Relaxed structures from a DFT study of Sn at the coincidence interface of Mo(110) with Ti-terminated TiN(111)

They can include metastable forms and reference structures, such as a clean host or a free molecule. Learned potentials proposed many of the starting structures, and made any amorphous part.

A periodic cell (Mo83N39SnTi52), relaxed in r2SCAN with the first 40 atoms held:
175
Lattice="7.2762 2.5725 0 -1.819 12.8626 0 1.4082 1.3979 23.1221" pbc="T T T"
N 3.259 3.461 18.85
N 6.189 3.461 18.849
N 0.016 13.747 18.849
N 1.681 6.017 18.855
N 4.643 6.024 18.851
N 7.595 6.029 18.851
N 3.031 8.578 18.867
N 5.992 8.583 18.862
N 7.358 11.148 18.868
N 1.496 11.155 18.86
N 4.421 11.15 18.865
N 2.935 13.741 18.851
N 5.852 13.734 18.855
Ti 1.846 2.611 20.042
Ti 4.768 2.605 20.049
Ti 3.209 5.189 20.025
Ti 6.176 5.189 20.032
Ti 1.546 7.737 20.031
Ti 4.521 7.745 20.024
Ti 7.502 7.755 20.022
Ti 2.92 10.304 20.05
Ti 5.861 10.306 20.041
Ti -0.001 10.304 20.053
Ti 1.472 12.885 20.053
Ti 4.369 12.88 20.054
Ti 5.852 15.462 20.052
Mo 3.229 3.897 22.427
Mo 5.931 3.897 22.409
Mo 2.426 6.517 22.389
Mo 5.132 6.501 22.402
Mo 7.82 6.482 22.423
Mo 1.534 9.121 22.399
Mo 4.26 9.118 22.399
Mo 6.982 9.105 22.392
Mo 0.562 11.66 22.371
Mo 3.323 11.675 22.378
Mo 6.073 11.687 22.39
Mo -0.437 14.193 22.389
Mo 2.311 14.204 22.375
Mo 5.072 14.217 22.37
Mo 0.957 1.246 1.494
Mo 0.058 3.827 1.518
Mo 2.779 3.824 1.516
Mo 5.503 3.823 1.499
Mo 1.899 6.398 1.503
Mo 4.618 6.4 1.522
Mo 0.982 8.978 1.473
Mo 3.717 8.976 1.477
Mo 6.449 8.973 1.492
Mo 0.056 11.546 1.462
Mo 2.788 11.55 1.465
Mo 5.522 11.553 1.463
Mo 1.868 14.111 1.481
Mo 4.598 14.114 1.473
Mo 1.884 2.545 3.716
Mo 4.609 2.541 3.718
Mo 0.973 5.118 3.721
Mo 3.704 5.115 3.721
Mo 6.435 5.114 3.724
Mo 0.065 7.687 3.698
Mo 2.789 7.693 3.714
Mo 5.518 7.69 3.714
Mo -0.842 10.262 3.701
Mo 1.888 10.262 3.696
Mo 4.617 10.261 3.7
Mo 0.97 12.835 3.704
Mo 3.703 12.835 3.697
Mo 5.518 15.41 3.702
Mo 0.064 3.835 5.947
Mo 1.887 6.407 5.942
Mo 4.615 6.407 5.948
Mo 0.975 8.982 5.928
Mo 3.712 8.977 5.931
Mo 0.066 11.558 5.93
Mo 2.799 11.555 5.918
Mo 5.528 11.551 5.921
Mo 1.888 14.132 5.938
Mo 4.622 14.131 5.933
Mo 0.987 1.254 5.963
Mo 2.791 3.836 5.954
Mo 5.526 3.836 5.954
Mo 6.43 8.987 5.95
Mo 0.063 7.686 8.133
Mo 1.88 10.245 8.103
Mo -0.823 10.268 8.148
Mo 3.751 12.889 8.102
Mo 1.883 2.557 8.176
Mo 4.628 2.571 8.174
Mo 0.965 5.116 8.178
Mo 3.699 5.119 8.182
Mo 6.435 5.122 8.186
Mo 2.784 7.684 8.151
Mo 5.518 7.686 8.161
Mo 4.598 10.276 8.161
Mo 1.013 12.843 8.179
Mo 5.536 15.429 8.176
Mo 1.009 1.277 10.404
Mo 2.771 3.833 10.402
Mo 5.543 3.84 10.407
Mo 1.823 6.368 10.384
Mo 4.56 6.36 10.387
Mo 7.299 6.381 10.398
Mo 3.701 8.896 10.388
Mo 6.402 8.949 10.385
Mo 0.976 8.992 10.391
Mo 0.067 11.602 10.356
Sn 2.856 11.615 10.431
Mo 5.643 11.57 10.361
Mo 1.911 14.229 10.374
Mo 4.684 14.151 10.382
Ti 1.804 2.601 12.729
Ti 4.704 2.592 12.726
Ti 0.345 5.176 12.738
Ti 3.274 5.176 12.732
Ti 6.185 5.172 12.728
Ti 4.674 7.74 12.75
Ti 1.404 12.885 12.725
Ti 5.785 15.458 12.736
Ti 1.699 7.735 12.763
Ti 0.034 10.286 12.771
Ti 3.022 10.253 12.804
Ti 5.997 10.304 12.763
Ti 4.378 12.883 12.77
N 3.255 1.735 13.927
N 1.776 4.324 13.919
N 4.698 4.317 13.923
N 7.614 4.314 13.932
N 0.221 6.896 13.923
N 3.178 6.899 13.917
N 6.122 6.9 13.918
N 1.57 9.453 13.942
N 4.537 9.46 13.934
N 0.008 12.02 13.935
N 2.94 12.021 13.909
N 5.893 12.024 13.946
N 4.362 14.594 13.936
Ti 3.223 3.46 15.13
Ti 6.147 3.454 15.13
Ti 1.703 6.037 15.137
Ti 4.638 6.036 15.132
Ti 7.571 6.037 15.131
Ti 0.138 8.602 15.144
Ti 3.085 8.6 15.149
Ti 6.032 8.612 15.139
Ti 1.52 11.174 15.133
Ti 4.46 11.173 15.141
Ti -0.019 13.743 15.126
Ti 2.91 13.73 15.119
Ti 5.851 13.742 15.139
N 1.792 2.597 16.386
N 4.719 2.595 16.389
N 3.198 5.166 16.385
N 6.136 5.168 16.384
N 1.628 7.737 16.396
N 4.582 7.737 16.39
N 7.529 7.739 16.385
N 0.068 10.311 16.401
N 3.006 10.31 16.401
N 5.954 10.31 16.398
N 1.476 12.883 16.396
N 4.405 12.883 16.398
N 5.827 15.458 16.393
Ti 1.749 4.309 17.649
Ti 3.123 6.871 17.644
Ti 6.076 6.877 17.646
Ti 4.501 9.436 17.649
Ti 7.448 9.438 17.646
Ti 4.692 4.314 17.654
Ti 7.632 4.314 17.655
Ti 1.561 9.438 17.653
Ti 0.047 12.02 17.655
Ti 2.974 12.017 17.653
Ti 5.902 12.011 17.653
Ti 1.47 14.602 17.654
Ti 4.397 14.597 17.655

A periodic cell (Mo83N39SnTi52), relaxed in r2SCAN with the first 40 atoms held:
175
Lattice="7.2762 2.5725 0 -1.819 12.8626 0 1.4082 1.3979 23.1221" pbc="T T T"
N 3.259 3.461 18.85
N 6.189 3.461 18.849
N 0.016 13.747 18.849
N 1.681 6.017 18.855
N 4.643 6.024 18.851
N 7.595 6.029 18.851
N 3.031 8.578 18.867
N 5.992 8.583 18.862
N 7.358 11.148 18.868
N 1.496 11.155 18.86
N 4.421 11.15 18.865
N 2.935 13.741 18.851
N 5.852 13.734 18.855
Ti 1.846 2.611 20.042
Ti 4.768 2.605 20.049
Ti 3.209 5.189 20.025
Ti 6.176 5.189 20.032
Ti 1.546 7.737 20.031
Ti 4.521 7.745 20.024
Ti 7.502 7.755 20.022
Ti 2.92 10.304 20.05
Ti 5.861 10.306 20.041
Ti -0.001 10.304 20.053
Ti 1.472 12.885 20.053
Ti 4.369 12.88 20.054
Ti 5.852 15.462 20.052
Mo 3.229 3.897 22.427
Mo 5.931 3.897 22.409
Mo 2.426 6.517 22.389
Mo 5.132 6.501 22.402
Mo 7.82 6.482 22.423
Mo 1.534 9.121 22.399
Mo 4.26 9.118 22.399
Mo 6.982 9.105 22.392
Mo 0.562 11.66 22.371
Mo 3.323 11.675 22.378
Mo 6.073 11.687 22.39
Mo -0.437 14.193 22.389
Mo 2.311 14.204 22.375
Mo 5.072 14.217 22.37
Mo 0.945 1.244 1.492
Mo 0.05 3.823 1.52
Mo 2.769 3.818 1.518
Mo 5.494 3.822 1.496
Mo 1.889 6.394 1.506
Mo 4.609 6.395 1.52
Mo 0.973 8.975 1.474
Mo 3.708 8.968 1.476
Mo 6.438 8.967 1.492
Mo 0.045 11.541 1.466
Mo 2.782 11.543 1.462
Mo 5.515 11.542 1.459
Mo 1.858 14.106 1.482
Mo 4.589 14.11 1.477
Mo 1.861 2.537 3.716
Mo 4.595 2.538 3.713
Mo 0.954 5.107 3.723
Mo 3.687 5.107 3.726
Mo 6.42 5.101 3.732
Mo 0.05 7.681 3.706
Mo 2.776 7.682 3.712
Mo 5.504 7.681 3.715
Mo 1.876 10.249 3.691
Mo -0.862 10.25 3.694
Mo 4.595 10.259 3.708
Mo 0.954 12.826 3.686
Mo 3.691 12.824 3.689
Mo 5.494 15.4 3.705
Mo 0.95 8.957 5.926
Mo 3.691 8.959 5.928
Mo 6.41 8.963 5.946
Mo 0.024 11.51 5.879
Mo 2.765 11.542 5.941
Mo 5.499 11.53 5.92
Mo 1.89 14.146 5.884
Mo 4.594 14.113 5.928
Mo 0.959 1.249 5.967
Mo 0.029 3.827 5.951
Mo 2.771 3.835 5.955
Mo 5.498 3.832 5.952
Mo 1.859 6.392 5.952
Mo 4.587 6.396 5.956
Mo 1.889 10.189 8.132
Mo -0.849 10.262 8.148
Mo 4.59 10.252 8.139
Mo 3.765 12.818 8.147
Mo 4.578 2.529 8.192
Mo 1.824 2.608 8.189
Mo 0.929 5.111 8.188
Mo 3.676 5.103 8.194
Mo 6.387 5.104 8.202
Mo 0.011 7.681 8.153
Mo 2.745 7.672 8.163
Mo 5.474 7.678 8.18
Sn 0.965 12.845 8.177
Mo 5.432 15.414 8.185
Mo 2.76 11.57 10.332
Mo 1.012 1.26 10.402
Mo 2.747 3.821 10.421
Mo 5.515 3.839 10.428
Mo 1.782 6.351 10.386
Mo 4.519 6.361 10.395
Mo 7.262 6.376 10.415
Mo 0.875 8.944 10.407
Mo 3.602 8.932 10.4
Mo 6.328 8.928 10.389
Mo 0.045 11.515 10.419
Mo 5.446 11.523 10.404
Mo 4.661 14.145 10.393
Mo 1.963 14.168 10.448
Ti 1.807 2.598 12.734
Ti 4.709 2.597 12.742
Ti 0.353 5.175 12.74
Ti 3.28 5.177 12.734
Ti 6.191 5.171 12.729
Ti 4.686 7.748 12.748
Ti 3.042 10.301 12.742
Ti 1.427 12.88 12.745
Ti 4.37 12.865 12.749
Ti 5.786 15.449 12.737
Ti 1.723 7.743 12.76
Ti 0.059 10.283 12.784
Ti 6.023 10.304 12.771
N 3.26 1.737 13.937
N 1.782 4.325 13.924
N 4.7 4.324 13.932
N 7.62 4.312 13.933
N 0.24 6.901 13.921
N 3.191 6.904 13.917
N 6.128 6.903 13.92
N 1.594 9.461 13.931
N 4.55 9.468 13.922
N 0.015 12.019 13.937
N 2.953 12.023 13.928
N 5.899 12.025 13.941
N 4.365 14.591 13.937
Ti 3.226 3.461 15.135
Ti 6.154 3.457 15.131
Ti 1.709 6.042 15.136
Ti 4.645 6.042 15.134
Ti 7.575 6.037 15.132
Ti 0.146 8.605 15.147
Ti 3.096 8.614 15.137
Ti 6.045 8.615 15.141
Ti 1.523 11.169 15.137
Ti 4.47 11.172 15.14
Ti -0.014 13.74 15.131
Ti 2.918 13.741 15.131
Ti 5.854 13.741 15.138
N 1.795 2.598 16.389
N 4.723 2.596 16.392
N 3.202 5.169 16.386
N 6.139 5.17 16.386
N 1.637 7.74 16.394
N 4.586 7.741 16.389
N 7.535 7.741 16.386
N 0.072 10.312 16.403
N 3.013 10.312 16.4
N 5.96 10.312 16.398
N 1.48 12.884 16.398
N 4.41 12.883 16.4
N 5.829 15.458 16.396
Ti 3.124 6.874 17.644
Ti 6.077 6.879 17.645
Ti 4.504 9.437 17.647
Ti 7.45 9.441 17.646
Ti 1.749 4.312 17.65
Ti 4.695 4.313 17.653
Ti 7.634 4.313 17.655
Ti 1.565 9.437 17.65
Ti 0.049 12.02 17.655
Ti 2.975 12.016 17.652
Ti 5.906 12.011 17.652
Ti 1.471 14.602 17.657
Ti 4.399 14.597 17.656

A slab (Mo83N39SnTi52, net moment 8.1 μB), relaxed in r2SCAN with the first 40 atoms held:
175
Lattice="7.2762 2.5725 0 -1.819 12.8626 0 0 0 33.65" pbc="T T F"
N 1.835 0.884 12.577
N 0.319 3.456 12.578
N 3.259 3.461 12.578
N 6.189 3.461 12.577
N 1.681 6.017 12.583
N 4.643 6.024 12.578
N 0.082 8.575 12.595
N 3.031 8.578 12.595
N 5.992 8.583 12.59
N -1.424 11.161 12.583
N 1.496 11.155 12.588
N 4.421 11.15 12.592
N 2.935 13.741 12.579
Ti 1.846 2.611 13.77
Ti 4.768 2.605 13.777
Ti 0.226 5.182 13.75
Ti 3.209 5.189 13.752
Ti 6.176 5.189 13.76
Ti 1.546 7.737 13.759
Ti 4.521 7.745 13.751
Ti -0.001 10.304 13.781
Ti 2.92 10.304 13.777
Ti 5.861 10.306 13.769
Ti -1.424 12.889 13.78
Ti 1.472 12.885 13.781
Ti 4.369 12.88 13.781
Mo 1.382 1.33 16.116
Mo 5.931 3.897 16.137
Mo -0.294 6.532 16.12
Mo 2.426 6.517 16.117
Mo 5.132 6.501 16.129
Mo -1.203 9.114 16.118
Mo 1.534 9.121 16.127
Mo 4.26 9.118 16.127
Mo 0.562 11.66 16.099
Mo 3.323 11.675 16.106
Mo 2.311 14.204 16.103
Mo 5.072 14.217 16.098
Mo 0.544 3.909 16.151
Mo 3.229 3.897 16.155
Ti 1.795 2.604 6.5
Ti 4.732 2.603 6.501
Ti 0.252 5.179 6.5
Ti 3.193 5.178 6.499
Ti 6.132 5.178 6.5
Ti 1.647 7.751 6.501
Ti 4.588 7.751 6.5
Ti 0.105 10.322 6.502
Ti 3.043 10.323 6.502
Ti 5.983 10.324 6.502
Ti -1.427 12.893 6.501
Ti 1.509 12.894 6.502
Ti 4.445 12.894 6.502
N 0.342 1.745 7.635
N 3.278 1.745 7.637
N 1.742 4.319 7.634
N 4.68 4.319 7.634
N 0.196 6.888 7.636
N 3.137 6.89 7.635
N 6.078 6.891 7.634
N 1.591 9.459 7.639
N 4.531 9.46 7.638
N 0.055 12.033 7.64
N 2.991 12.032 7.641
N 5.929 12.031 7.64
N 4.395 14.606 7.639
Ti 1.824 0.884 8.855
Ti 0.289 3.459 8.851
Ti 3.228 3.459 8.852
Ti 6.165 3.458 8.854
Ti 1.683 6.029 8.853
Ti 4.625 6.031 8.851
Ti 0.136 8.598 8.857
Ti 3.076 8.599 8.856
Ti 6.017 8.601 8.854
Ti -1.401 11.171 8.857
Ti 1.536 11.17 8.858
Ti 4.473 11.169 8.858
Ti 2.94 13.745 8.856
N 1.789 2.6 10.114
N 4.723 2.6 10.116
N 0.242 5.168 10.114
N 3.186 5.169 10.113
N 6.127 5.171 10.113
N 1.625 7.738 10.118
N 4.571 7.739 10.115
N 0.079 10.311 10.122
N 3.017 10.31 10.122
N 5.958 10.31 10.121
N -1.441 12.889 10.118
N 1.49 12.887 10.12
N 4.422 12.885 10.121
Ti 0.354 1.742 11.386
Ti 3.289 1.742 11.386
Ti 1.744 4.31 11.38
Ti 4.69 4.313 11.383
Ti 0.168 6.869 11.377
Ti 3.118 6.873 11.375
Ti 6.07 6.878 11.376
Ti 1.562 9.44 11.38
Ti 4.5 9.439 11.379
Ti 0.05 12.024 11.384
Ti 2.976 12.02 11.382
Ti 5.905 12.016 11.382
Ti 4.4 14.601 11.384
Mo 2.363 2.64 18.337
Mo 5.092 2.644 18.334
Mo 0.581 7.794 18.341
Mo -0.346 10.371 18.322
Mo 2.391 10.372 18.323
Mo 5.125 10.37 18.334
Mo -1.272 12.935 18.32
Mo 1.461 12.937 18.319
Mo 4.194 12.945 18.312
Mo -0.367 2.647 18.354
Mo 1.463 5.224 18.374
Mo 4.183 5.222 18.363
Mo 3.304 7.796 18.361
Mo 6.021 7.799 18.367
Mo -1.255 9.086 20.549
Mo 0.562 11.653 20.547
Mo 1.463 1.36 20.558
Mo 0.559 3.928 20.565
Mo 3.284 3.936 20.572
Mo 6.01 3.93 20.56
Mo -0.352 6.512 20.578
Mo 2.378 6.511 20.578
Mo 5.108 6.507 20.576
Mo 1.47 9.084 20.564
Mo 4.196 9.084 20.571
Mo 3.295 11.649 20.556
Mo 2.373 14.222 20.551
Mo 5.105 14.223 20.551
Mo 5.109 2.649 22.788
Mo -0.347 2.657 22.805
Mo 2.383 2.651 22.793
Mo 1.476 5.23 22.809
Mo 4.204 5.224 22.8
Mo 0.553 7.797 22.798
Mo 3.288 7.796 22.796
Mo 6.022 7.795 22.801
Mo -0.355 10.358 22.794
Mo 2.37 10.366 22.79
Mo 5.1 10.361 22.803
Mo -1.259 12.937 22.78
Mo 1.468 12.936 22.785
Mo 4.193 12.935 22.785
Mo 1.476 1.362 25.022
Mo 0.578 3.94 25.031
Mo 3.306 3.933 25.037
Mo 6.036 3.931 25.019
Mo -0.352 6.509 25.043
Mo 2.374 6.5 25.028
Mo -1.279 9.076 25.025
Mo 1.476 9.068 25.05
Mo 4.199 9.09 25.026
Mo 0.542 11.655 25.014
Mo 3.271 11.655 25.032
Mo 2.379 14.224 25.027
Mo 5.102 14.224 25.019
Mo 5.098 6.522 25.055
Mo 4.287 5.167 27.142
Mo 0.464 7.836 27.145
Mo 6.11 7.755 27.147
Mo 2.288 10.422 27.14
Mo -0.302 2.65 27.163
Mo 5.118 2.63 27.168
Mo 2.389 2.668 27.153
Mo 1.503 5.261 27.187
Mo 5.071 10.33 27.186
Mo -0.396 10.367 27.162
Mo -1.257 12.938 27.154
Mo 4.19 12.918 27.151
Mo 1.462 12.957 27.167
Sn 3.287 7.795 27.691

A slab (Mo84N39SnTi52, net moment 6.4 μB), relaxed in r2SCAN with the first 40 atoms held:
176
Lattice="7.2762 2.5725 0 -1.819 12.8626 0 0 0 33.65" pbc="T T F"
N 1.835 0.884 12.577
N 0.319 3.456 12.578
N 3.259 3.461 12.578
N 6.189 3.461 12.577
N 1.681 6.017 12.583
N 4.643 6.024 12.578
N 0.082 8.575 12.595
N 3.031 8.578 12.595
N 5.992 8.583 12.59
N -1.424 11.161 12.583
N 1.496 11.155 12.588
N 4.421 11.15 12.592
N 2.935 13.741 12.579
Ti 1.846 2.611 13.77
Ti 4.768 2.605 13.777
Ti 0.226 5.182 13.75
Ti 3.209 5.189 13.752
Ti 6.176 5.189 13.76
Ti 1.546 7.737 13.759
Ti 4.521 7.745 13.751
Ti -0.001 10.304 13.781
Ti 2.92 10.304 13.777
Ti 5.861 10.306 13.769
Ti -1.424 12.889 13.78
Ti 1.472 12.885 13.781
Ti 4.369 12.88 13.781
Mo 1.382 1.33 16.116
Mo 5.931 3.897 16.137
Mo -0.294 6.532 16.12
Mo 2.426 6.517 16.117
Mo 5.132 6.501 16.129
Mo -1.203 9.114 16.118
Mo 1.534 9.121 16.127
Mo 4.26 9.118 16.127
Mo 0.562 11.66 16.099
Mo 3.323 11.675 16.106
Mo 2.311 14.204 16.103
Mo 5.072 14.217 16.098
Mo 0.544 3.909 16.151
Mo 3.229 3.897 16.155
Sn 1.763 6.064 4.234
Ti 1.796 2.624 6.487
Ti 4.734 2.603 6.499
Ti 0.253 5.184 6.5
Ti 3.19 5.182 6.515
Ti 6.127 5.176 6.499
Ti 1.649 7.749 6.514
Ti 4.567 7.732 6.485
Ti 0.108 10.323 6.502
Ti 3.042 10.326 6.497
Ti 6.003 10.309 6.488
Ti -1.421 12.892 6.496
Ti 1.505 12.9 6.501
Ti 4.445 12.891 6.495
N 0.345 1.748 7.627
N 3.276 1.748 7.633
N 1.739 4.316 7.644
N 4.693 4.309 7.64
N 0.192 6.889 7.646
N 6.063 6.887 7.63
N 1.591 9.475 7.641
N 4.534 9.457 7.623
N 0.057 12.032 7.64
N 2.991 12.033 7.636
N 5.93 12.025 7.631
N 4.397 14.605 7.634
N 3.138 6.892 7.653
Ti 4.477 11.17 8.85
Ti 1.825 0.888 8.852
Ti 0.284 3.458 8.852
Ti 3.234 3.455 8.858
Ti 6.166 3.456 8.851
Ti 1.679 6.028 8.853
Ti 4.63 6.026 8.858
Ti 0.137 8.605 8.863
Ti 3.073 8.608 8.859
Ti 6.01 8.595 8.853
Ti -1.401 11.17 8.854
Ti 1.538 11.169 8.857
Ti 2.942 13.746 8.854
N 1.788 2.602 10.111
N 4.725 2.599 10.116
N 0.238 5.166 10.115
N 3.186 5.167 10.116
N 6.129 5.169 10.115
N 1.625 7.741 10.121
N 4.569 7.738 10.114
N 0.08 10.312 10.122
N 3.018 10.312 10.122
N 5.958 10.308 10.116
N -1.438 12.888 10.116
N 1.491 12.89 10.118
N 4.423 12.884 10.118
Ti 0.355 1.743 11.384
Ti 3.289 1.742 11.386
Ti 1.744 4.309 11.38
Ti 4.691 4.312 11.385
Ti 0.168 6.869 11.376
Ti 3.118 6.874 11.374
Ti 6.07 6.878 11.378
Ti 1.562 9.442 11.384
Ti 4.501 9.44 11.377
Ti 0.05 12.023 11.382
Ti 2.977 12.019 11.38
Ti 5.905 12.015 11.38
Ti 4.4 14.6 11.383
Mo 2.362 2.641 18.341
Mo 5.093 2.641 18.331
Mo 0.579 7.797 18.343
Mo -0.346 10.374 18.319
Mo 2.39 10.374 18.323
Mo 5.124 10.371 18.331
Mo -1.272 12.935 18.322
Mo 1.461 12.94 18.316
Mo 4.195 12.944 18.316
Mo -0.367 2.645 18.351
Mo 1.465 5.224 18.371
Mo 4.184 5.221 18.363
Mo 3.304 7.796 18.357
Mo 6.023 7.797 18.369
Mo 1.462 1.359 20.56
Mo 0.561 3.932 20.572
Mo 3.287 3.93 20.569
Mo 6.012 3.93 20.565
Mo -0.352 6.513 20.569
Mo 2.378 6.511 20.572
Mo 5.108 6.507 20.573
Mo -1.256 9.084 20.556
Mo 1.471 9.085 20.561
Mo 4.197 9.086 20.565
Mo 0.56 11.653 20.552
Mo 3.291 11.654 20.553
Mo 2.373 14.223 20.556
Mo 5.105 14.224 20.553
Mo -0.35 2.649 22.802
Mo 2.379 2.649 22.799
Mo 5.108 2.648 22.796
Mo 1.469 5.223 22.801
Mo 4.198 5.223 22.802
Mo 0.559 7.796 22.798
Mo 3.288 7.796 22.799
Mo 6.017 7.796 22.8
Mo -0.351 10.367 22.791
Mo 2.378 10.368 22.793
Mo 5.106 10.369 22.796
Mo -1.259 12.938 22.794
Mo 1.469 12.938 22.792
Mo 4.197 12.939 22.791
Mo 1.47 1.361 25.035
Mo 0.561 3.934 25.041
Mo 3.29 3.934 25.039
Mo 6.018 3.934 25.037
Mo -0.352 6.51 25.04
Mo 2.378 6.509 25.041
Mo 5.107 6.508 25.041
Mo -1.262 9.083 25.035
Mo 1.466 9.084 25.036
Mo 4.195 9.083 25.038
Mo 0.559 11.654 25.032
Mo 3.287 11.655 25.033
Mo 2.379 14.225 25.034
Mo 5.107 14.226 25.033
Mo -0.346 2.65 27.163
Mo 2.382 2.649 27.163
Mo 5.11 2.649 27.162
Mo 1.471 5.223 27.163
Mo 4.2 5.223 27.163
Mo 0.556 7.796 27.162
Mo 3.286 7.796 27.163
Mo 6.016 7.796 27.162
Mo -0.353 10.368 27.161
Mo 2.375 10.368 27.161
Mo 5.103 10.369 27.162
Mo -1.257 12.939 27.161
Mo 1.469 12.939 27.161
Mo 4.196 12.939 27.161

A slab (Mo84N39SnTi52, net moment 6.4 μB), relaxed in r2SCAN with the first 40 atoms held:
176
Lattice="7.2762 2.5725 0 -1.819 12.8626 0 0 0 33.65" pbc="T T F"
N 1.835 0.884 12.577
N 0.319 3.456 12.578
N 3.259 3.461 12.578
N 6.189 3.461 12.577
N 1.681 6.017 12.583
N 4.643 6.024 12.578
N 0.082 8.575 12.595
N 3.031 8.578 12.595
N 5.992 8.583 12.59
N -1.424 11.161 12.583
N 1.496 11.155 12.588
N 4.421 11.15 12.592
N 2.935 13.741 12.579
Ti 1.846 2.611 13.77
Ti 4.768 2.605 13.777
Ti 0.226 5.182 13.75
Ti 3.209 5.189 13.752
Ti 6.176 5.189 13.76
Ti 1.546 7.737 13.759
Ti 4.521 7.745 13.751
Ti -0.001 10.304 13.781
Ti 2.92 10.304 13.777
Ti 5.861 10.306 13.769
Ti -1.424 12.889 13.78
Ti 1.472 12.885 13.781
Ti 4.369 12.88 13.781
Mo 1.382 1.33 16.116
Mo 5.931 3.897 16.137
Mo -0.294 6.532 16.12
Mo 2.426 6.517 16.117
Mo 5.132 6.501 16.129
Mo -1.203 9.114 16.118
Mo 1.534 9.121 16.127
Mo 4.26 9.118 16.127
Mo 0.562 11.66 16.099
Mo 3.323 11.675 16.106
Mo 2.311 14.204 16.103
Mo 5.072 14.217 16.098
Mo 0.544 3.909 16.151
Mo 3.229 3.897 16.155
Sn 5.864 12.01 4.22
Ti 1.791 2.609 6.495
Ti 4.727 2.601 6.497
Ti 0.249 5.175 6.497
Ti 3.196 5.173 6.491
Ti 6.131 5.178 6.497
Ti 4.596 7.746 6.492
Ti 1.633 7.756 6.484
Ti 0.086 10.31 6.519
Ti 3.054 10.339 6.485
Ti 5.986 10.341 6.529
Ti -1.429 12.881 6.488
Ti 1.515 12.897 6.495
Ti 4.46 12.889 6.533
N 0.341 1.743 7.626
N 3.276 1.743 7.635
N 1.74 4.32 7.631
N 4.681 4.316 7.632
N 0.203 6.882 7.637
N 3.136 6.892 7.62
N 6.077 6.889 7.635
N 1.6 9.458 7.626
N 4.522 9.456 7.631
N 0.058 12.04 7.634
N 2.984 12.029 7.643
N 4.393 14.616 7.641
N 5.931 12.031 7.697
Ti 1.823 0.885 8.849
Ti 0.289 3.459 8.849
Ti 3.228 3.458 8.85
Ti 1.683 6.031 8.847
Ti 4.623 6.031 8.847
Ti 3.076 8.598 8.845
Ti 6.166 3.459 8.851
Ti 0.149 8.591 8.868
Ti 6.017 8.602 8.854
Ti -1.401 11.183 8.868
Ti 1.533 11.167 8.853
Ti 4.463 11.162 8.866
Ti 2.941 13.744 8.858
N 1.788 2.601 10.113
N 4.722 2.601 10.115
N 0.243 5.167 10.112
N 3.187 5.169 10.111
N 6.127 5.173 10.111
N 1.628 7.735 10.12
N 4.571 7.738 10.113
N 0.081 10.312 10.126
N 3.014 10.307 10.123
N 5.958 10.308 10.123
N -1.441 12.893 10.12
N 1.489 12.887 10.118
N 4.42 12.886 10.125
Ti 0.354 1.742 11.385
Ti 3.288 1.742 11.384
Ti 1.745 4.31 11.379
Ti 4.69 4.314 11.382
Ti 0.168 6.867 11.378
Ti 3.117 6.874 11.372
Ti 6.07 6.878 11.374
Ti 1.563 9.44 11.38
Ti 4.5 9.437 11.379
Ti 0.052 12.024 11.384
Ti 2.975 12.02 11.382
Ti 5.905 12.015 11.381
Ti 4.399 14.601 11.387
Mo 2.362 2.641 18.341
Mo 5.093 2.641 18.331
Mo 0.579 7.797 18.343
Mo -0.346 10.374 18.319
Mo 2.39 10.373 18.323
Mo 5.124 10.371 18.331
Mo -1.272 12.935 18.322
Mo 1.461 12.94 18.317
Mo 4.195 12.944 18.316
Mo -0.367 2.645 18.351
Mo 1.465 5.224 18.371
Mo 4.184 5.221 18.363
Mo 3.304 7.796 18.357
Mo 6.023 7.797 18.369
Mo 1.462 1.359 20.56
Mo 0.561 3.932 20.572
Mo 3.287 3.93 20.569
Mo 6.012 3.93 20.565
Mo -0.352 6.513 20.569
Mo 2.378 6.511 20.572
Mo 5.108 6.507 20.573
Mo -1.256 9.084 20.556
Mo 1.471 9.085 20.561
Mo 4.197 9.086 20.565
Mo 0.561 11.653 20.552
Mo 3.291 11.654 20.553
Mo 2.373 14.223 20.556
Mo 5.105 14.224 20.553
Mo -0.35 2.649 22.802
Mo 2.379 2.649 22.799
Mo 5.108 2.648 22.796
Mo 1.469 5.223 22.801
Mo 4.198 5.223 22.802
Mo 0.559 7.796 22.798
Mo 3.288 7.796 22.8
Mo 6.017 7.796 22.8
Mo -0.351 10.367 22.791
Mo 2.378 10.368 22.793
Mo 5.106 10.368 22.796
Mo -1.259 12.938 22.794
Mo 1.469 12.938 22.792
Mo 4.197 12.939 22.791
Mo 1.47 1.361 25.036
Mo 0.561 3.934 25.041
Mo 3.29 3.934 25.039
Mo 6.018 3.933 25.038
Mo -0.352 6.51 25.04
Mo 2.378 6.509 25.041
Mo 5.107 6.508 25.041
Mo -1.261 9.083 25.035
Mo 1.467 9.084 25.037
Mo 4.195 9.083 25.038
Mo 0.559 11.654 25.032
Mo 3.287 11.655 25.033
Mo 2.379 14.225 25.034
Mo 5.107 14.226 25.033
Mo -0.346 2.65 27.163
Mo 2.382 2.649 27.163
Mo 5.11 2.649 27.162
Mo 1.471 5.223 27.163
Mo 4.2 5.223 27.163
Mo 0.556 7.796 27.162
Mo 3.286 7.796 27.163
Mo 6.016 7.796 27.163
Mo -0.353 10.368 27.161
Mo 2.375 10.368 27.161
Mo 5.103 10.368 27.162
Mo -1.257 12.939 27.162
Mo 1.469 12.939 27.161
Mo 4.196 12.939 27.161
